Relaxed crystal structures

Ga8O5(BO4)(BO3)3 (Cm), relaxed in r2SCAN+rVV10:
{"group": "Cm", "cell": {"a": 15.116, "b": 5.734, "c": 10.801, "beta": 134.06}, "sites": [["Ga", "2a", 0, 0, 0], ["Ga", "2a", 0.0151, 0, 0.559], ["Ga", "2a", 0.148, 0, 0.4571], ["Ga", "2a", 0.8187, 0, 0.1669], ["Ga", "4b", 0.2428, 0.249, 0.326], ["Ga", "4b", 0.2467, 0.2475, 0.8339], ["B", "2a", 0.2055, 0, 0.0443], ["B", "2a", 0.492, 0, 0.0376], ["B", "2a", 0.4926, 0, 0.6014], ["B", "2a", 0.7291, 0, 0.5626], ["O", "2a", 0.0735, 0, 0.9242], ["O", "2a", 0.1268, 0, 0.2459], ["O", "2a", 0.1943, 0, 0.6747], ["O", "2a", 0.2497, 0, 0.9583], ["O", "2a", 0.3665, 0, 0.481], ["O", "2a", 0.615, 0, 0.1766], ["O", "2a", 0.7507, 0, 0.7079], ["O", "2a", 0.7879, 0, 0.9727], ["O", "2a", 0.8499, 0, 0.4276], ["O", "2a", 0.9883, 0, 0.3581], ["O", "4b", 0.0594, 0.2952, 0.6639], ["O", "4b", 0.2184, 0.2925, 0.488], ["O", "4b", 0.2586, 0.2124, 0.1639], ["O", "4b", 0.4267, 0.2079, 0.9645]]}

B2O3 (I213), relaxed in r2SCAN+rVV10:
{"group": "I2_13", "cell": {"a": 13.655}, "sites": [["B", "24c", 0.1978, 0.078, 0.2042], ["O", "24c", 0.1221, 0.2421, 0.1155], ["O", "12b", 0.2383, 0, 0.25]]}

B2O3 (R3), relaxed in r2SCAN+rVV10:
{"group": "R3", "cell": {"a": 22.338, "c": 3.457}, "sites": [["B", "9b", 0.1884, 0.1333, 0.0733], ["B", "9b", 0.3064, 0.2187, 0], ["B", "9b", 0.2186, 0.2432, 0.8106], ["B", "9b", 0.071, 0.0353, 0.1957], ["O", "9b", 0.1411, 0.0681, 0.1825], ["O", "9b", 0.2867, 0.2594, -0.1978], ["O", "9b", 0.2572, 0.1552, 0.1354], ["O", "9b", 0.1689, 0.1773, 0.9106], ["O", "9b", 0.3748, 0.2421, 0.0699], ["O", "9b", 0.929, 0.9647, 0.2035]]}

B2O3 (C2), relaxed in r2SCAN+rVV10:
{"group": "C2", "cell": {"a": 17.441, "b": 8.497, "c": 4.328, "beta": 91.53}, "sites": [["B", "4c", 0.0391, 0, 0.2563], ["B", "4c", 0.1623, 0.9555, 0.5143], ["B", "4c", 0.2599, 1, 0.8938], ["B", "4c", 0.2015, 0.7474, 0.8474], ["O", "2a", 0, 0.0507, 0], ["O", "2b", 0, 0.9427, 0.5], ["O", "4c", 0.1173, 0.0118, 0.2734], ["O", "4c", 0.2172, 0.0529, 0.6429], ["O", "4c", 0.2554, 0.8451, -0.0162], ["O", "4c", 0.1531, 0.8047, 0.6177], ["O", "4c", 0.3066, 0.0953, 0.0659]]}

B2O3 (P1), relaxed in r2SCAN+rVV10:
{"group": "P1", "cell": {"a": 9.807, "b": 8.333, "c": 4.368, "alpha": 91.55, "beta": 92.83, "gamma": 50.16}, "sites": [["B", "1a", 0.078, 0.9728, 0.1844], ["B", "1a", 0.9406, 0.0022, 0.6735], ["B", "1a", 0.342, 0.7488, 0.5373], ["B", "1a", 0.7275, -0.0316, 0.5217], ["B", "1a", 0.5703, 0.6149, 0.9201], ["B", "1a", 0.5054, 0.166, 0.1287], ["B", "1a", 0.4268, 0.4691, 0.8555], ["B", "1a", 0.6539, 0.8036, 0.1883], ["O", "1a", 0.0434, 1.0144, 0.8761], ["O", "1a", 0.9463, 0.0266, 0.3656], ["O", "1a", 0.2483, 0.8762, 0.2891], ["O", "1a", 0.8329, -0.0393, 0.7527], ["O", "1a", 0.4706, 0.7478, 0.6767], ["O", "1a", 0.5923, 0.1594, 0.3905], ["O", "1a", 0.5615, 0.4614, -0.0128], ["O", "1a", 0.5298, -0.0093, 0.0369], ["O", "1a", 0.3149, 0.615, 0.6305], ["O", "1a", 0.7579, 0.7908, 0.4268], ["O", "1a", 0.6776, 0.6292, 0.106], ["O", "1a", 0.3979, 0.3397, 0.9485]]}

B2O3 (P63), relaxed in r2SCAN+rVV10:
{"group": "P6_3", "cell": {"a": 10.521, "c": 4.336}, "sites": [["B", "6c", 0.5164, 0.0659, 0.057], ["B", "2b", "1/3", "2/3", 0.6594], ["O", "6c", 0.5235, 0.0524, 0.7441], ["O", "6c", 0.5435, 0.1987, 0.166]]}

B2O3 (P1), relaxed in r2SCAN+rVV10:
{"group": "P1", "cell": {"a": 12.719, "b": 12.564, "c": 3.45, "alpha": 88.98, "beta": 88.45, "gamma": 119.79}, "sites": [["B", "1a", 0.3217, 0.0782, 0.793], ["B", "1a", 0.9223, 0.2214, 0.1861], ["B", "1a", 0.7562, 0.6682, -0.062], ["B", "1a", 0.5265, 0.1222, 0.806], ["B", "1a", 0.8893, 0.3761, 0.921], ["B", "1a", 0.6278, 0.4681, 0.2125], ["B", "1a", 0.4789, 0.2663, 0.512], ["B", "1a", 0.7315, 0.1692, 0.934], ["B", "1a", 0.8257, 0.5242, -0.0469], ["B", "1a", 0.1005, 0.9977, -0.2106], ["B", "1a", -0.0053, 0.0885, 0.5009], ["B", "1a", 0.8846, 0.8885, 0.7924], ["O", "1a", 0.2032, 0.9972, 0.8832], ["O", "1a", 0.0023, 0.191, 0.334], ["O", "1a", 0.7774, 0.7836, 0.8627], ["O", "1a", 0.5608, 0.2288, 0.5907], ["O", "1a", 0.7841, 0.2859, 0.7717], ["O", "1a", 0.7201, 0.4425, 0.1576], ["O", "1a", 0.4065, 0.0484, 0.9155], ["O", "1a", 0.9642, 0.3439, 0.104], ["O", "1a", 0.6483, 0.5838, 0.1227], ["O", "1a", 0.3579, 0.1879, 0.5938], ["O", "1a", 0.8038, 0.1343, 1.1253], ["O", "1a", 0.8401, 0.6346, -0.1781], ["O", "1a", 0.6098, 0.0915, 0.924], ["O", "1a", 0.9139, 0.4948, 0.8911], ["O", "1a", 0.5158, 0.3803, 0.3536], ["O", "1a", 0.8857, -0.0149, 0.5943], ["O", "1a", 0.9913, 0.9, -0.0786], ["O", "1a", 0.1017, 0.0913, 0.5734]]}

B2O3 (Cc), relaxed in r2SCAN+rVV10:
{"group": "Cc", "cell": {"a": 6.216, "b": 22.603, "c": 4.347, "beta": 109.84}, "sites": [["B", "4a", 0.9805, 0.0274, 0.055], ["B", "4a", 0.0044, 0.1373, 0.0775], ["B", "4a", 0.9502, 0.2412, 0.0949], ["B", "4a", 0.209, 0.2026, 0.8489], ["O", "4a", -0.011, 0.0208, 0.7471], ["O", "4a", 0.9543, 0.0829, 0.1613], ["O", "4a", 0.8977, 0.1851, 0.1627], ["O", "4a", 0.1079, 0.2505, 0.9409], ["O", "4a", 0.1613, 0.1464, 0.9224], ["O", "4a", 0.8549, 0.2903, 0.1775]]}

B2O3 (Fdd2), relaxed in r2SCAN:
{"group": "Fdd2", "cell": {"a": 11.912, "b": 45.386, "c": 4.358}, "sites": [["B", "16b", 0.2417, 0.0135, 0.0648], ["B", "16b", 0.2399, 0.0684, 0.0746], ["B", "16b", 0.2038, 0.1197, 0.1202], ["B", "16b", 0.3337, 0.1022, 0.7459], ["O", "16b", 0.2431, 0.01, 0.7536], ["O", "16b", 0.221, 0.0409, 0.1818], ["O", "16b", 0.183, 0.0915, 0.2118], ["O", "16b", 0.2791, 0.1254, 0.8864], ["O", "16b", 0.3157, 0.074, 0.8437], ["O", "16b", 0.1544, 0.1436, 0.2533]]}

B2O3 (Fdd2), relaxed in r2SCAN+rVV10:
{"group": "Fdd2", "cell": {"a": 11.683, "b": 30.271, "c": 4.321}, "sites": [["B", "16b", 0.0203, 0.0409, 0.8313], ["B", "16b", 0.9929, 0.1184, 0.8768], ["B", "16b", 0.1207, 0.0897, 0.4976], ["O", "8a", 0, 0, -0.0595], ["O", "16b", 0.9682, 0.0764, -0.0262], ["O", "16b", 0.0711, 0.1254, 0.6433], ["O", "16b", 0.0953, 0.0476, 0.5904], ["O", "16b", 0.9444, 0.1549, 0.0055]]}

B2O3 (P3121), no spin, relaxed in r2SCAN+rVV10:
{"group": "P3_121", "cell": {"a": 8.357, "c": 3.343}, "sites": [["B", "6c", 0.525, 0.1706, 0.3447], ["O", "3a", 0.3731, 0, "1/3"], ["O", "6c", 0.6843, 0.1967, 0.5211]]}

Be2(BO3)(NO3) (C2), relaxed in r2SCAN+rVV10:
{"group": "C2", "cell": {"a": 7.653, "b": 4.468, "c": 6.048, "beta": 101.16}, "sites": [["Be", "4c", 0.3453, 0, 0.0815], ["B", "2a", 0, -0.0004, 0], ["N", "2b", 0, 0.6174, 0.5], ["O", "2a", 0, 0.3065, 0], ["O", "4c", 0.1547, 0.8427, 1.0034], ["O", "4c", 0.3888, 0.9651, 0.3609], ["O", "2b", 0, 0.888, 0.5]]}

Be2(BO3)(NO3) (P1), relaxed in r2SCAN+rVV10:
{"group": "P1", "cell": {"a": 4.397, "b": 4.415, "c": 6.453, "alpha": 76.54, "beta": 77.17, "gamma": 60.85}, "sites": [["Be", "1a", 0, 0, 0], ["Be", "1a", 0.2948, 0.2932, 0.1556], ["B", "1a", 0.6396, 0.6545, 0.0796], ["N", "1a", 0.0797, 0.1813, 0.573], ["O", "1a", 0.1868, 0.9809, 0.7455], ["O", "1a", 0.3207, 0.1301, 0.415], ["O", "1a", 0.3232, 0.6513, 0.1051], ["O", "1a", 0.6432, 0.9698, 0.0557], ["O", "1a", 0.7767, 0.3979, 0.5608], ["O", "1a", 0.9482, 0.3479, 0.0749]]}

Be2(BO3)(NO3) (Ama2), relaxed in r2SCAN+rVV10:
{"group": "Ama2", "cell": {"a": 12.563, "b": 7.604, "c": 4.461}, "sites": [["Be", "8c", 0.0384, 0.3351, 0.01], ["B", "4a", 0, 0, 0.002], ["N", "4b", 0.25, 0.3317, 0.9599], ["O", "4a", 0, 0, 0.3093], ["O", "8c", 0.0122, 0.154, 0.846], ["O", "8c", 0.1656, 0.3618, 0.1078], ["O", "4b", 0.25, 0.279, 0.704]]}

Be2(BO3)(NO3) (Pma2), relaxed in r2SCAN:
{"group": "Pma2", "cell": {"a": 12.694, "b": 7.634, "c": 4.449}, "sites": [["Be", "4d", 0.0378, 0.1652, 0], ["Be", "4d", 0.0395, 0.6652, 0.4979], ["B", "2a", 0, 0, 0.4954], ["B", "2b", 0, 0.5, 0.992], ["N", "2c", 0.25, 0.1299, 0.9491], ["N", "2c", 0.25, 0.6809, 0.4436], ["O", "2a", 0, 0, 0.8039], ["O", "2b", 0, 0.5, 0.2999], ["O", "2c", 0.25, 0.0508, 0.7131], ["O", "2c", 0.25, 0.7627, 0.2107], ["O", "4d", 0.0075, 0.3455, 0.8366], ["O", "4d", 0.0101, 0.8463, 0.339], ["O", "4d", 0.1665, 0.1748, 0.0858], ["O", "4d", 0.1666, 0.6337, 0.5783]]}

Be2(BO3)(NO3) (P21), relaxed in r2SCAN:
{"group": "P2_1", "cell": {"a": 7.627, "b": 4.442, "c": 6.66, "beta": 108.33}, "sites": [["Be", "2a", 0.1035, 0, 0.0849], ["Be", "2a", 0.608, 0.5057, 0.0706], ["B", "2a", 0.2555, 0.4994, 0.0183], ["N", "2a", 0.2618, 0.9415, 0.5063], ["O", "2a", 0.2558, 0.808, 0.0201], ["O", "2a", 0.9035, 0.844, -0.0017], ["O", "2a", 0.413, 0.3438, 0.0275], ["O", "2a", 0.1468, 0.0592, 0.3445], ["O", "2a", 0.7232, 0.584, 0.3239], ["O", "2a", 0.3488, 0.7157, 0.4996]]}

Be2(BO3)(NO3) (P1), relaxed in r2SCAN:
{"group": "P1", "cell": {"a": 7.653, "b": 7.672, "c": 6.776, "alpha": 81.11, "beta": 111.4, "gamma": 119.95}, "sites": [["Be", "1a", 0.359, 0, 0.077], ["Be", "1a", 0.0203, 0.3258, 0.0463], ["Be", "1a", 0.697, 0.667, 0.0534], ["Be", "1a", 0.6349, 0.9932, 0.913], ["Be", "1a", 0.9784, 0.6601, 0.9013], ["Be", "1a", 0.3061, 0.3266, 0.8991], ["B", "1a", 0.9898, 0.9939, 0.9545], ["B", "1a", 0.3373, 0.6632, 0.9927], ["B", "1a", 0.6698, 0.3289, 0.9949], ["N", "1a", 0.5117, 0.9827, 0.4924], ["N", "1a", 0.1787, 0.3743, 0.473], ["N", "1a", 0.8019, 0.6316, 0.4759], ["O", "1a", 0.8842, 0.7874, 0.9498], ["O", "1a", 0.2012, 0.0971, 0.9719], ["O", "1a", 0.8847, 0.0981, 0.9461], ["O", "1a", 0.2272, 0.4568, 0.9736], ["O", "1a", 0.5443, 0.7662, 0.9936], ["O", "1a", 0.2381, 0.7652, 0.0074], ["O", "1a", 0.5787, 0.1255, 0.0223], ["O", "1a", 0.8712, 0.4316, 0.9796], ["O", "1a", 0.5634, 0.4317, 0.9862], ["O", "1a", 0.3941, 0.0266, 0.3294], ["O", "1a", 0.0867, 0.2696, 0.3019], ["O", "1a", 0.8522, 0.7037, 0.3111], ["O", "1a", 0.4901, 1.0024, 0.6631], ["O", "1a", 0.2081, 0.2745, 0.6372], ["O", "1a", 0.9621, 0.6778, 0.6453], ["O", "1a", 0.6343, 0.9294, 0.4857], ["O", "1a", 0.2303, 0.5512, 0.4782], ["O", "1a", 0.6183, 0.5261, 0.4715]]}
